Relaxed point defects in Cu4Al4Si7Se18 (C2)

Each is one defect in a periodic cell, named by the atoms that it adds and removes. Nearby atoms may have rearranged, and its site needn't be the most stable one. Unless it was free, the lattice is the bulk crystal's, which may come from another functional.

Se in place of one Al atom (Al7Cu8Se37Si14, charge -1), loosely relaxed in r2SCAN+rVV10:
66
Lattice="0 -10.6926 0 -10.9852 0 -0.0092 2.7306 0 -13.271" pbc="T T T"
Si -2.786 -5.332 -13.26
Se 0.142 -2.883 -13.258
Se -5.272 -8.242 -13.205
Si -6.842 -9.355 -11.898
Si -4.129 -6.753 -11.864
Si -1.337 -4.001 -11.886
Si 1.361 -1.43 -11.924
Se -2.78 -2.533 -10.852
Se -0.016 -10.671 -10.801
Se -8.28 -7.903 -10.82
Se 0.024 -5.429 -10.695
Se -5.507 -5.337 -10.715
Se -8.242 -2.755 -10.676
Se -5.49 -0.109 -10.718
Se -2.734 -8.059 -10.615
Cu 1.399 -9.349 -9.39
Cu -4.035 -3.974 -9.397
Cu -4.217 -9.383 -9.282
Al -6.831 -6.751 -9.289
Al -1.316 -1.368 -9.338
Al -6.986 -1.282 -9.263
Al -1.461 -6.581 -9.207
Cu 1.281 -4.004 -9.235
Se -5.487 -2.657 -7.979
Se -2.777 -0.074 -7.951
Se -0.015 -8.022 -7.942
Se -8.264 -5.398 -7.917
Se -8.366 -10.661 -7.821
Se -5.508 -8.057 -7.795
Se -2.789 -5.22 -7.807
Se 0.048 -2.552 -7.824
Si -1.463 -9.332 -6.712
Si -6.859 -4.02 -6.731
Si -6.938 -9.371 -6.57
Si -1.278 -3.968 -6.566
Se -2.982 -8.047 -5.657
Se 0.008 -5.356 -5.49
Se -5.41 -5.321 -5.515
Se -8.289 -2.69 -5.547
Se 0.013 -10.534 -5.389
Se -2.762 -2.617 -5.362
Se -5.522 -0.087 -5.425
Se -8.302 -7.992 -5.329
Cu -4.08 -9.464 -4.075
Al -6.79 -6.615 -4.055
Cu -9.597 -4.055 -4.094
Al -6.93 -1.456 -4.052
Al -1.334 -1.255 -4.013
Cu -4.123 -4.033 -3.934
Cu -9.732 -9.247 -3.773
Se -1.554 -7.4 -3.478
Se -5.482 -8.065 -2.662
Se 0.001 -2.725 -2.656
Se -8.269 -5.405 -2.614
Se -2.71 -5.402 -2.571
Se -8.22 -0.036 -2.612
Se -5.444 -2.601 -2.533
Se -2.768 -0.053 -2.539
Se -10.54 -7.887 -1.985
Si -1.37 -9.223 -1.415
Si -4.142 -6.739 -1.356
Si -6.916 -3.992 -1.41
Si -9.623 -1.395 -1.405
Se -8.365 -2.813 -0.059
Si -0.034 -10.687 -0.014
Se -2.889 -8.138 -0.027

Se in place of one Al atom (Al7Cu8Se37Si14, charge -3), loosely relaxed in r2SCAN+rVV10:
66
Lattice="0 -10.6926 0 -10.9852 0 -0.0092 2.7306 0 -13.271" pbc="T T T"
Se -5.104 -8.359 -13.195
Si -6.803 -9.368 -11.964
Si -1.33 -4.061 -11.97
Si 1.323 -1.398 -11.976
Si -4.103 -6.767 -11.879
Se -2.764 -2.6 -10.89
Se -0.042 -10.689 -10.784
Se -8.234 -7.935 -10.818
Se 0.022 -5.494 -10.76
Se -5.533 -5.386 -10.731
Se -8.274 -2.715 -10.705
Se -5.486 -0.117 -10.72
Se -2.753 -8.052 -10.559
Cu 1.397 -9.357 -9.408
Cu -4.034 -4.018 -9.412
Al -6.811 -6.786 -9.261
Cu 1.27 -4.047 -9.306
Al -1.344 -1.424 -9.346
Al -6.981 -1.288 -9.28
Cu -4.243 -9.405 -9.246
Al -1.427 -6.607 -9.189
Se 0 -8.068 -7.952
Se -8.277 -5.399 -7.951
Se -5.492 -2.674 -8.003
Se -2.786 -0.116 -7.981
Se 0.007 -2.661 -7.862
Se -8.346 -10.669 -7.84
Se -2.807 -5.274 -7.809
Se -5.468 -8.047 -7.746
Si -1.469 -9.387 -6.685
Si -6.877 -4.019 -6.739
Si -6.933 -9.369 -6.571
Si -1.33 -4.023 -6.518
Se -8.316 -2.684 -5.559
Se -2.689 -8.056 -5.473
Se -5.45 -5.292 -5.5
Se 0.001 -0.064 -5.523
Se -8.355 -8.014 -5.391
Se -0.068 -5.418 -5.41
Se -5.535 -0.058 -5.386
Se -2.816 -2.664 -5.349
Cu -3.97 -9.456 -4.058
Al -6.837 -6.639 -4.092
Cu -9.611 -4.087 -4.107
Cu -9.859 -9.341 -3.971
Al -7.002 -1.396 -4.038
Al -1.428 -1.242 -3.998
Cu -4.206 -4.022 -3.857
Se -0.485 -7.883 -3.071
Se -5.531 -8.078 -2.762
Se -0.048 -2.748 -2.699
Se -8.356 -10.669 -2.641
Se -8.314 -5.453 -2.616
Se -2.809 -5.376 -2.548
Se -5.556 -2.536 -2.511
Se -2.798 -0.1 -2.471
Si -4.182 -6.702 -1.469
Si -9.713 -1.395 -1.452
Si -6.974 -4.004 -1.428
Si -1.388 -9.065 -1.296
Se 0.005 -7.162 -0.82
Si -0.052 -10.636 -0.06
Se -3.258 -8.314 -0.102
Si -5.545 -5.369 -0.051
Se -8.455 -2.811 -0.104
Se -2.553 -2.921 -0.026

Se in place of one Al atom (Al7Cu8Se37Si14, charge -5), loosely relaxed in r2SCAN+rVV10:
66
Lattice="0 -10.6926 0 -10.9852 0 -0.0092 2.7306 0 -13.271" pbc="T T T"
Se -4.778 -8.56 -13.18
Si -6.974 -8.952 -12.191
Si -1.331 -4.038 -11.964
Si 1.307 -1.309 -12.019
Si -4.02 -6.841 -11.936
Se -2.821 -2.619 -10.903
Se -5.62 -10.676 -10.792
Se -0.103 -10.672 -10.792
Se -5.559 -5.526 -10.797
Se 0.039 -5.491 -10.779
Se -8.302 -2.652 -10.75
Se -2.701 -8.063 -10.528
Se -8.398 -8.129 -10.437
Cu -4.121 -4.089 -9.477
Cu 1.273 -4.021 -9.365
Al -1.386 -1.434 -9.378
Cu -4.276 -9.433 -9.305
Al -6.97 -1.216 -9.341
Cu 1.289 -9.616 -9.163
Al -6.861 -6.852 -9.236
Al -1.38 -6.627 -9.183
Se -5.519 -2.687 -8.061
Se -8.271 -5.361 -7.973
Se -2.827 -0.137 -8.028
Se -0.026 -8.107 -7.876
Se -2.802 -5.279 -7.87
Se -0.01 -2.663 -7.912
Se -5.491 -8.088 -7.748
Se -8.346 -0.152 -7.698
Si -1.552 -9.406 -6.679
Si -6.879 -4.011 -6.746
Si -6.944 -9.41 -6.566
Si -1.351 -4.023 -6.566
Se -2.909 -8.074 -5.662
Se -5.461 -5.309 -5.513
Se -8.328 -2.758 -5.495
Se -0.085 -0.09 -5.545
Se -8.345 -8.036 -5.383
Se -0.118 -5.417 -5.433
Se -2.83 -2.678 -5.418
Se -5.548 -0.049 -5.338
Al -6.831 -6.666 -4.082
Cu -9.664 -4.147 -4.064
Cu -3.838 -9.476 -4.019
Cu -9.858 -9.371 -3.968
Al -7.006 -1.415 -4.028
Al -1.515 -1.241 -3.993
Cu -4.203 -4.017 -3.908
Se -0.566 -7.938 -3.253
Se -5.443 -8.056 -2.781
Se -8.346 -10.66 -2.656
Se -0.058 -2.732 -2.708
Se -8.33 -5.513 -2.608
Se -2.754 -5.302 -2.581
Se -5.566 -2.578 -2.513
Se -2.896 -0.26 -2.475
Si -4.114 -6.639 -1.504
Si -9.738 -1.351 -1.466
Si -7.004 -4.029 -1.437
Si -0.935 -8.516 -1.17
Se -3.042 -8.177 -0.184
Se -10.466 -7.07 -0.151
Si -0.08 -10.52 -0.127
Si -5.517 -5.35 -0.058
Se -8.473 -2.802 -0.119
Se -2.591 -2.854 -0.029

Se in place of one Al atom (Al7Cu8Se37Si14, charge -2, atomic moments summing to 0.7 μB), loosely relaxed in r2SCAN+rVV10:
66
Lattice="0 -10.6926 0 -10.9852 0 -0.0092 2.7306 0 -13.271" pbc="T T T"
Se 0.164 -2.928 -13.256
Se -5.176 -8.311 -13.155
Si 1.333 -1.412 -11.957
Si -6.854 -9.374 -11.931
Si -4.101 -6.74 -11.853
Si -1.328 -4.039 -11.897
Se -0.05 -10.687 -10.793
Se -8.273 -7.916 -10.831
Se -2.779 -2.59 -10.838
Se 0.02 -5.471 -10.685
Se -5.524 -5.357 -10.716
Se -8.266 -2.729 -10.681
Se -5.513 -0.105 -10.693
Se -2.734 -8.063 -10.583
Cu 1.386 -9.361 -9.408
Cu -4.044 -4.022 -9.369
Al -6.839 -6.769 -9.28
Cu 1.27 -4.009 -9.26
Al -1.324 -1.415 -9.332
Cu -4.244 -9.366 -9.246
Al -1.45 -6.613 -9.172
Al -7.003 -1.29 -9.248
Se -5.512 -2.685 -7.974
Se -2.797 -0.109 -7.973
Se -0.023 -8.077 -7.918
Se -8.29 -5.414 -7.927
Se -8.382 -10.658 -7.817
Se -5.519 -8.037 -7.75
Se -2.816 -5.288 -7.776
Se 0.014 -2.623 -7.809
Si -1.48 -9.408 -6.69
Si -6.887 -4.047 -6.718
Si -6.973 -9.357 -6.549
Si -1.328 -4.022 -6.519
Se -2.867 -8.097 -5.545
Se -5.447 -5.312 -5.474
Se -8.322 -2.711 -5.545
Se -0.007 -10.681 -5.408
Se -0.046 -5.402 -5.417
Se -2.819 -2.653 -5.371
Se -5.553 -0.072 -5.425
Se -8.347 -8.003 -5.294
Cu -9.614 -4.079 -4.073
Al -6.982 -1.431 -4.059
Cu -4.075 -9.497 -4.043
Al -6.811 -6.633 -4.02
Al -1.425 -1.311 -3.974
Cu -4.21 -3.998 -3.874
Cu -10.015 -9.174 -3.736
Se -1.1 -7.82 -3.461
Se -5.493 -8.074 -2.657
Se -8.347 -0.006 -2.694
Se -8.254 -5.38 -2.571
Se -2.78 -5.317 -2.569
Se -0.038 -2.764 -2.633
Se -5.494 -2.492 -2.512
Se -2.868 -0.163 -2.488
Se -10.332 -7.777 -1.688
Si -1.391 -9.19 -1.536
Si -4.102 -6.677 -1.432
Si -6.896 -3.951 -1.395
Si -9.665 -1.394 -1.427
Si -0.075 -10.651 -0.087
Se -2.877 -8.127 -0.095
Se -8.369 -2.755 -0.063
Si -5.497 -5.35 -0.008

Se in place of one Si atom (Al8Cu8Se37Si13, charge -2), relaxed in r2SCAN+rVV10:
66
Lattice="0 -10.6926 0 -10.9852 0 -0.0092 2.7306 0 -13.271" pbc="T T T"
Se -5.37 -8.145 -13.236
Se 0.075 -2.86 -13.215
Se -5.372 -2.998 -13.115
Si -6.814 -9.376 -11.933
Si -4.149 -6.705 -11.902
Si -1.381 -4.031 -11.869
Si 1.356 -1.418 -11.949
Se -8.247 -7.953 -10.787
Se -5.459 -0.138 -10.756
Se -2.756 -8.067 -10.67
Se 0.02 -5.455 -10.687
Se -5.523 -5.34 -10.673
Se -8.224 -2.744 -10.722
Se -2.773 -2.574 -10.741
Se 0.003 -0.02 -10.73
Cu 1.45 -9.393 -9.356
Cu -4.185 -9.418 -9.303
Al -6.792 -6.772 -9.25
Cu -4.071 -4.008 -9.311
Cu 1.299 -3.994 -9.292
Al -1.275 -1.442 -9.262
Al -6.953 -1.297 -9.283
Al -1.456 -6.657 -9.231
Se 0.015 -8.067 -7.935
Se -8.248 -5.347 -7.928
Se -5.504 -2.647 -7.918
Se -2.736 -0.069 -7.925
Se -5.429 -8.073 -7.798
Se -2.81 -5.328 -7.787
Se -8.304 -0.006 -7.801
Se 0.071 -2.688 -7.745
Si -1.335 -9.444 -6.651
Si -6.865 -9.372 -6.58
Si -6.899 -3.977 -6.641
Si -1.397 -4.003 -6.549
Se -2.785 -8.075 -5.51
Se -8.255 -7.903 -5.501
Se -5.433 -5.314 -5.501
Se 0.018 -5.428 -5.428
Se -8.314 -2.666 -5.371
Se -2.758 -2.599 -5.383
Se -5.457 -0.07 -5.427
Se 0.084 -0.003 -5.36
Cu -4.049 -9.419 -4.005
Cu -9.559 -9.229 -4
Al -1.44 -6.751 -4.035
Al -6.814 -6.622 -4.036
Cu -4.201 -3.937 -3.991
Cu -9.694 -4.036 -3.914
Al -6.937 -1.263 -3.911
Al -1.195 -1.44 -3.815
Se -7.947 -10.288 -2.584
Se -5.529 -8.117 -2.645
Se -8.247 -5.445 -2.571
Se -2.783 -5.338 -2.639
Se 0.004 -7.905 -2.528
Se -0.437 -3.232 -2.473
Se -5.478 -2.558 -2.528
Se -2.775 -0.117 -2.539
Se -10.052 -1.111 -1.901
Si -1.468 -9.295 -1.404
Si -4.132 -6.756 -1.418
Si -6.898 -3.982 -1.316
Si -0.071 -10.639 -0.074
Se -2.889 -8.123 -0.055
Si -5.484 -5.359 -0.051

Se in place of one Si atom (Al8Cu8Se37Si13, charge -4), loosely relaxed in r2SCAN+rVV10:
66
Lattice="0 -10.6926 0 -10.9852 0 -0.0092 2.7306 0 -13.271" pbc="T T T"
Se -0.028 -2.897 -13.028
Se 2.038 -0.393 -12.742
Si -6.962 -9.537 -12.533
Si -4.108 -6.736 -11.977
Si -1.494 -4.105 -11.8
Si 1.045 -1.736 -11.41
Se -8.273 -8.008 -10.924
Se -5.601 -0.144 -10.895
Se -5.522 -5.381 -10.754
Se -2.768 -8.112 -10.688
Se -0.059 -5.535 -10.673
Se -2.91 -2.622 -10.72
Se -8.315 -2.938 -10.41
Se -0.165 -0.119 -10.364
Cu -4.312 -9.483 -9.434
Cu 1.505 -9.312 -9.351
Al -6.871 -6.878 -9.437
Cu -4.14 -4.089 -9.309
Al -6.96 -1.26 -9.338
Al -1.519 -6.707 -9.228
Cu 1.148 -4.241 -9.093
Al -1.561 -1.491 -9.097
Se -5.511 -2.669 -7.961
Se -5.424 -8.036 -7.904
Se -0.013 -8.039 -7.93
Se -8.227 -5.521 -7.9
Se -8.265 -10.65 -7.801
Se -2.849 -5.356 -7.773
Se -2.919 -0.007 -7.828
Se -0.058 -2.73 -7.738
Si -1.408 -9.369 -6.682
Si -6.873 -4.062 -6.745
Si -6.791 -9.345 -6.621
Si -1.441 -4.035 -6.521
Se -8.265 -2.702 -5.552
Se 0.041 -10.681 -5.52
Se -2.799 -7.989 -5.503
Se -5.41 -5.332 -5.512
Se -8.157 -7.94 -5.445
Se 0.014 -5.319 -5.357
Se -5.382 -0.037 -5.447
Se -2.791 -2.628 -5.334
Cu -9.623 -9.292 -4.117
Al -6.874 -1.382 -4.088
Cu -3.959 -9.407 -3.979
Al -1.418 -6.699 -4.024
Al -6.741 -6.612 -3.99
Cu -4.207 -4 -3.951
Al -1.271 -1.298 -3.958
Cu -9.556 -3.908 -3.944
Se -8.031 -10.502 -2.836
Se 0.245 -7.683 -2.747
Se -5.38 -8.034 -2.634
Se -8.211 -5.353 -2.596
Se -2.719 -5.279 -2.603
Se -5.43 -2.531 -2.552
Se -2.6 -10.688 -2.537
Se 0.139 -2.506 -2.532
Si -0.739 -9.434 -1.467
Si -3.947 -6.764 -1.325
Si -6.912 -3.875 -1.348
Si -9.679 -0.64 -1.326
Se -2.545 -8.099 -0.174
Se -7.961 -8.076 -0.067
Se -8.265 -2.575 -0.14
Si -5.481 -5.352 -0.034

Se in place of one Si atom (Al8Cu8Se37Si13, charge -1, atomic moments summing to 0.6 μB), relaxed in r2SCAN+rVV10:
66
Lattice="0 -10.6926 0 -10.9852 0 -0.0092 2.7306 0 -13.271" pbc="T T T"
Se -5.379 -8.132 -13.229
Se -5.53 -2.979 -13.229
Se 0.102 -2.865 -13.223
Si -6.816 -9.339 -11.895
Si -4.135 -6.726 -11.89
Si -1.358 -4.019 -11.864
Si 1.356 -1.421 -11.932
Se -8.26 -7.919 -10.773
Se -2.777 -2.568 -10.761
Se -5.462 -0.126 -10.751
Se -2.745 -8.091 -10.672
Se 0.024 -5.465 -10.697
Se -5.504 -5.331 -10.688
Se -8.226 -2.745 -10.706
Se 0.002 -0.011 -10.732
Cu 1.45 -9.386 -9.356
Cu -4.195 -9.403 -9.291
Cu -4.062 -4.003 -9.319
Cu 1.296 -4.011 -9.287
Al -1.291 -1.424 -9.27
Al -6.954 -1.291 -9.276
Al -6.804 -6.741 -9.247
Al -1.447 -6.67 -9.239
Se 0.03 -8.057 -7.924
Se -8.259 -5.351 -7.902
Se -5.504 -2.653 -7.925
Se -2.734 -0.052 -7.917
Se -5.443 -8.051 -7.795
Se -2.82 -5.351 -7.806
Se 0.05 -2.693 -7.762
Se -8.311 -0.004 -7.8
Si -1.334 -9.421 -6.651
Si -6.872 -9.373 -6.585
Si -6.897 -3.974 -6.641
Si -1.408 -4.025 -6.583
Se -2.782 -8.06 -5.506
Se -5.443 -5.329 -5.5
Se -8.283 -7.972 -5.442
Se 0.016 -5.411 -5.428
Se -8.308 -2.657 -5.372
Se -2.839 -2.644 -5.442
Se -5.442 -0.062 -5.438
Se 0.064 -0.038 -5.367
Cu -4.048 -9.408 -4.008
Al -1.432 -6.742 -4.034
Al -6.822 -6.638 -4.049
Cu -4.212 -3.98 -3.967
Al -1.341 -1.449 -3.959
Cu -9.558 -9.377 -3.91
Cu -9.692 -4.021 -3.922
Al -6.906 -1.273 -3.933
Se -5.509 -8.088 -2.645
Se -8.269 -5.457 -2.584
Se -2.739 -5.31 -2.617
Se -7.844 -10.297 -2.532
Se 0.014 -7.927 -2.539
Se -0.403 -3.085 -2.534
Se -5.475 -2.579 -2.505
Se -2.785 -0.115 -2.549
Se -9.854 -1.125 -1.732
Si -1.459 -9.3 -1.417
Si -4.111 -6.729 -1.426
Si -6.913 -4.009 -1.363
Se -2.881 -8.124 -0.059
Si -0.057 -10.616 -0.022
Si -5.482 -5.352 -0.025

Se in place of one Si atom (Al8Cu8Se37Si13, charge -3, atomic moments summing to 0.6 μB), loosely relaxed in r2SCAN+rVV10:
66
Lattice="0 -10.6926 0 -10.9852 0 -0.0092 2.7306 0 -13.271" pbc="T T T"
Se -0.024 -2.866 -13.057
Se 2.132 -0.355 -12.742
Si -6.76 -9.63 -12.374
Si -4.102 -6.736 -11.964
Si -1.466 -4.1 -11.815
Si 1.034 -1.696 -11.433
Se -8.172 -8.079 -10.973
Se -5.523 -5.37 -10.772
Se -5.497 -0.226 -10.808
Se -2.754 -8.104 -10.682
Se -0.034 -5.542 -10.705
Se -2.885 -2.63 -10.726
Se -8.331 -2.919 -10.441
Se -0.18 -0.075 -10.41
Cu -4.263 -9.462 -9.391
Cu 1.506 -9.305 -9.396
Al -6.842 -6.877 -9.441
Cu -4.134 -4.089 -9.32
Al -6.974 -1.295 -9.297
Al -1.497 -6.69 -9.234
Cu 1.152 -4.238 -9.12
Al -1.537 -1.477 -9.113
Se -5.427 -8.038 -7.888
Se 0.013 -8.021 -7.937
Se -8.229 -5.527 -7.925
Se -5.511 -2.689 -7.948
Se -8.279 -10.64 -7.813
Se -2.842 -5.356 -7.781
Se -0.044 -2.726 -7.751
Se -2.896 -0.015 -7.81
Si -1.383 -9.361 -6.691
Si -6.88 -4.078 -6.74
Si -6.816 -9.336 -6.614
Si -1.436 -4.029 -6.535
Se -8.283 -2.707 -5.559
Se 0.056 -10.675 -5.519
Se -2.784 -7.985 -5.517
Se -5.418 -5.335 -5.498
Se -8.185 -7.931 -5.437
Se -5.426 -0.037 -5.43
Se 0.017 -5.295 -5.34
Se -2.793 -2.635 -5.342
Cu -9.647 -9.272 -4.091
Al -6.924 -1.382 -4.069
Cu -3.995 -9.382 -4.017
Al -1.428 -6.677 -4.031
Al -6.765 -6.604 -3.984
Al -1.269 -1.307 -3.993
Cu -4.22 -3.99 -3.944
Cu -9.563 -3.877 -3.911
Se -8.078 -10.486 -2.792
Se 0.192 -7.695 -2.713
Se -5.395 -8.031 -2.638
Se -8.233 -5.354 -2.57
Se -2.73 -5.272 -2.595
Se -2.676 -0.044 -2.593
Se -5.459 -2.524 -2.549
Se 0.14 -2.453 -2.507
Si -0.9 -9.474 -1.599
Si -3.958 -6.77 -1.341
Si -6.933 -3.863 -1.335
Si -9.706 -0.6 -1.282
Se -2.572 -8.172 -0.199
Se -8.302 -2.573 -0.119
Se -7.921 -8.145 -0.048
Si -5.483 -5.349 -0.038

Si in place of one Al atom (Al15Cu16Se72Si29, charge +1), relaxed in r2SCAN+rVV10:
132
Lattice="10.9852 -10.6926 0.0092 -10.9852 -10.6926 -0.0092 -8.2546 0 -13.2802" pbc="T T T"
Si -13.745 -16.023 -13.276
Si -8.252 -10.677 -13.267
Se -10.857 -2.819 -13.26
Se -10.85 -13.511 -13.245
Se -16.351 -8.166 -13.249
Se -5.361 -8.164 -13.248
Si -6.829 -20.027 -11.885
Si -4.142 -17.439 -11.889
Si -12.315 -14.685 -11.886
Si -1.331 -14.684 -11.9
Si -9.633 -12.094 -11.888
Si 1.351 -12.091 -11.898
Si -6.817 -9.326 -11.888
Si -4.138 -6.746 -11.89
Se -8.26 -18.59 -10.786
Se -2.77 -13.254 -10.801
Se -13.746 -13.25 -10.794
Se -8.258 -7.904 -10.79
Se -10.958 -16.141 -10.719
Se -5.486 -16.027 -10.691
Se -8.23 -13.43 -10.667
Se -16.461 -10.786 -10.721
Se -5.467 -10.794 -10.731
Se -10.984 -10.684 -10.699
Se -0.002 -10.681 -10.704
Se -13.726 -8.07 -10.659
Se -2.742 -8.086 -10.659
Se -10.966 -5.443 -10.731
Se -5.491 -5.342 -10.696
Se -8.238 -2.731 -10.671
Cu -4.034 -14.677 -9.353
Cu -9.534 -9.332 -9.357
Cu 1.457 -9.343 -9.357
Cu -4.034 -3.996 -9.356
Al -6.802 -17.445 -9.262
Cu -9.69 -14.721 -9.277
Al -12.294 -12.104 -9.265
Al -1.31 -12.105 -9.286
Al -6.946 -11.969 -9.258
Cu -15.183 -9.373 -9.281
Cu -4.203 -9.381 -9.277
Al -6.799 -6.759 -9.263
Al -12.441 -6.611 -9.25
Cu -9.684 -4.034 -9.288
Al -6.958 -1.278 -9.252
Al -1.459 -6.629 -9.246
Se -8.254 -16.083 -7.905
Se -5.463 -13.338 -7.937
Se -2.781 -10.772 -7.907
Se -13.751 -10.741 -7.916
Se -10.961 -7.99 -7.943
Se 0.022 -8.026 -7.921
Se -8.257 -5.398 -7.909
Se -5.465 -2.65 -7.947
Se -5.453 -18.726 -7.764
Se -2.816 -15.978 -7.769
Se -10.946 -13.387 -7.769
Se 0.065 -13.359 -7.776
Se -8.323 -10.675 -7.804
Se 2.66 -10.665 -7.776
Se -5.452 -8.045 -7.766
Se -2.826 -5.33 -7.788
Si -6.857 -14.7 -6.711
Si -12.349 -9.362 -6.721
Si -1.406 -9.368 -6.731
Si -6.849 -4.019 -6.724
Si -1.34 -14.703 -6.577
Si -6.897 -9.371 -6.576
Si 4.102 -9.364 -6.555
Si -1.399 -4.019 -6.561
Se -2.804 -18.728 -5.518
Se -5.413 -15.989 -5.476
Se -8.3 -13.389 -5.512
Se 2.706 -13.381 -5.51
Se -10.92 -10.664 -5.493
Se -2.807 -8.057 -5.498
Se -5.424 -5.317 -5.484
Se 0.012 -16.088 -5.359
Se -5.505 -10.76 -5.379
Se 0.047 -10.702 -5.431
Se 5.511 -10.739 -5.364
Se -8.282 -8.004 -5.352
Se 0.01 -5.398 -5.37
Se -2.732 -13.3 -5.274
Se 2.713 -7.992 -5.331
Se -2.782 -2.653 -5.33
Al -1.459 -17.46 -4.011
Cu 1.453 -14.727 -4.009
Al -6.961 -12.105 -4.009
Al 4.067 -12.108 -4.018
Si -1.289 -11.961 -4.037
Cu -4.067 -9.418 -4.011
Cu 6.943 -9.381 -3.988
Al -1.45 -6.743 -4.024
Al -6.801 -6.632 -4.047
Al 4.2 -6.613 -4.008
Cu 1.442 -4.044 -3.987
Al -1.298 -1.273 -4.019
Cu -4.217 -14.661 -3.898
Cu -9.711 -9.334 -3.926
Cu 1.299 -9.34 -3.917
Cu -4.211 -3.988 -3.912
Se -0.025 -13.361 -2.694
Se 2.705 -16.145 -2.56
Se -2.752 -16.027 -2.58
Se -2.723 -10.828 -2.624
Se -8.256 -10.678 -2.581
Se 2.767 -10.674 -2.578
Se -5.514 -8.098 -2.637
Se 5.487 -8.075 -2.608
Se -2.756 -5.349 -2.572
Se -0.013 -2.734 -2.612
Se 0.011 -18.587 -2.49
Se -5.492 -13.228 -2.477
Se 5.505 -13.244 -2.469
Se 8.206 -10.791 -2.538
Se 0.022 -7.892 -2.503
Se 2.719 -5.444 -2.537
Si -1.423 -20.022 -1.39
Si -4.111 -17.431 -1.376
Si -6.918 -14.674 -1.378
Si 4.065 -14.689 -1.4
Si -9.607 -12.089 -1.385
Si 1.4 -12.044 -1.379
Si -1.383 -9.32 -1.391
Si -4.127 -6.758 -1.401
Se 2.536 -13.556 -0.066
Se -2.929 -8.248 -0.072
Si 0 -21.367 0
Si 5.487 -16.035 0.001
Se 8.112 -8.152 -0.023
Se 2.612 -2.808 -0.018

Al in place of one Si atom (Al17Cu16Se72Si27, charge -1), relaxed in r2SCAN+rVV10:
132
Lattice="10.9852 -10.6926 0.0092 -10.9852 -10.6926 -0.0092 -8.2546 0 -13.2802" pbc="T T T"
Si -8.256 -21.365 -13.274
Si -13.739 -16.038 -13.278
Si -2.764 -16.021 -13.267
Si -8.252 -10.684 -13.271
Se -16.365 -8.154 -13.258
Se -10.871 -2.793 -13.26
Se -10.853 -13.525 -13.249
Se -5.353 -8.173 -13.245
Si -6.831 -20.024 -11.889
Si -4.141 -17.44 -11.892
Si -12.321 -14.688 -11.895
Si -1.332 -14.666 -11.893
Si -9.644 -12.091 -11.895
Si 1.352 -12.086 -11.89
Si -6.822 -9.333 -11.891
Si -4.143 -6.744 -11.89
Se -8.262 -18.59 -10.785
Se -13.759 -13.265 -10.815
Se -2.77 -13.24 -10.788
Se -16.459 -10.79 -10.752
Se -8.252 -7.899 -10.806
Se -10.959 -5.424 -10.758
Se -10.959 -16.148 -10.736
Se -5.492 -16.034 -10.692
Se -8.238 -13.424 -10.667
Se -5.474 -10.795 -10.722
Se -10.993 -10.697 -10.7
Se 0.001 -10.687 -10.682
Se -13.726 -8.069 -10.674
Se -2.746 -8.078 -10.656
Se -5.504 -5.348 -10.693
Se -8.234 -2.734 -10.674
Cu -4.039 -14.678 -9.355
Cu -9.54 -9.326 -9.381
Cu -4.041 -3.998 -9.361
Al -6.795 -17.458 -9.257
Cu -9.694 -14.731 -9.285
Al -12.34 -12.098 -9.266
Al -1.307 -12.112 -9.256
Cu -15.175 -9.39 -9.302
Cu -4.204 -9.38 -9.274
Cu 1.459 -9.339 -9.345
Al -6.81 -6.767 -9.26
Al -12.393 -6.636 -9.263
Al -1.456 -6.619 -9.252
Cu -9.69 -4.03 -9.288
Al -6.943 -1.276 -9.267
Al -6.956 -11.969 -9.249
Se -13.799 -10.808 -7.958
Se -10.91 -7.939 -7.989
Se -8.259 -16.095 -7.912
Se -5.472 -13.343 -7.937
Se -2.768 -10.747 -7.906
Se 0.023 -7.999 -7.936
Se -8.268 -5.402 -7.91
Se -5.467 -2.653 -7.947
Se -5.441 -18.746 -7.776
Se -2.81 -16.018 -7.818
Se -10.958 -13.392 -7.792
Se 0.042 -13.389 -7.762
Se -8.334 -10.664 -7.808
Se 2.673 -10.675 -7.79
Se -5.46 -8.049 -7.763
Se -2.828 -5.329 -7.793
Si -6.861 -14.712 -6.71
Al -12.349 -9.366 -6.714
Si -1.367 -9.366 -6.713
Si -6.861 -4.019 -6.729
Si -1.395 -14.728 -6.565
Si -6.904 -9.375 -6.564
Si 4.108 -9.372 -6.559
Si -1.397 -4.016 -6.565
Se -2.848 -18.671 -5.461
Se -5.422 -16.017 -5.496
Se -8.304 -13.387 -5.522
Se 2.692 -13.394 -5.504
Se 0.064 -10.665 -5.48
Se -2.803 -8.05 -5.507
Se -5.433 -5.317 -5.485
Se -5.5 -10.752 -5.367
Se -10.87 -10.729 -5.437
Se 0.006 -5.398 -5.367
Se -0.016 -16.096 -5.344
Se -2.785 -13.356 -5.339
Se 5.505 -10.737 -5.348
Se -8.286 -8.023 -5.32
Se 2.72 -8.001 -5.334
Se -2.761 -2.657 -5.317
Al -1.494 -17.462 -3.998
Cu 1.437 -14.74 -3.997
Al -6.959 -12.11 -4.011
Al 4.043 -12.102 -4.016
Al -1.306 -11.979 -4.029
Cu -4.057 -9.398 -3.999
Cu 6.942 -9.38 -3.964
Al -1.45 -6.757 -4.019
Al -6.8 -6.632 -4.035
Al 4.203 -6.626 -4.015
Cu 1.439 -4.036 -3.988
Al -1.256 -1.276 -4.008
Cu -4.211 -14.699 -3.916
Cu -9.711 -9.36 -3.879
Cu 1.282 -9.33 -3.919
Cu -4.208 -3.99 -3.921
Se -0.014 -13.427 -2.618
Se -2.776 -10.799 -2.551
Se 2.731 -10.689 -2.58
Se -5.505 -8.08 -2.621
Se 5.463 -8.081 -2.588
Se -2.76 -5.347 -2.579
Se -0.008 -2.758 -2.571
Se -0.001 -18.587 -2.472
Se 2.713 -16.143 -2.549
Se -2.761 -16.02 -2.539
Se -5.49 -13.258 -2.498
Se 5.497 -13.251 -2.487
Se 8.215 -10.807 -2.536
Se -8.229 -10.702 -2.542
Se 0.005 -7.901 -2.489
Se 2.719 -5.447 -2.55
Si -1.429 -20.031 -1.388
Si -4.114 -17.448 -1.372
Si -6.911 -14.691 -1.384
Si 4.068 -14.685 -1.385
Si -9.605 -12.101 -1.363
Si 1.374 -12.091 -1.379
Si -1.422 -9.34 -1.384
Si -4.119 -6.744 -1.377
Se 2.608 -13.512 -0.031
Se -2.885 -8.17 -0.033
Se 8.099 -8.176 -0.008
Se 2.626 -2.83 -0.013
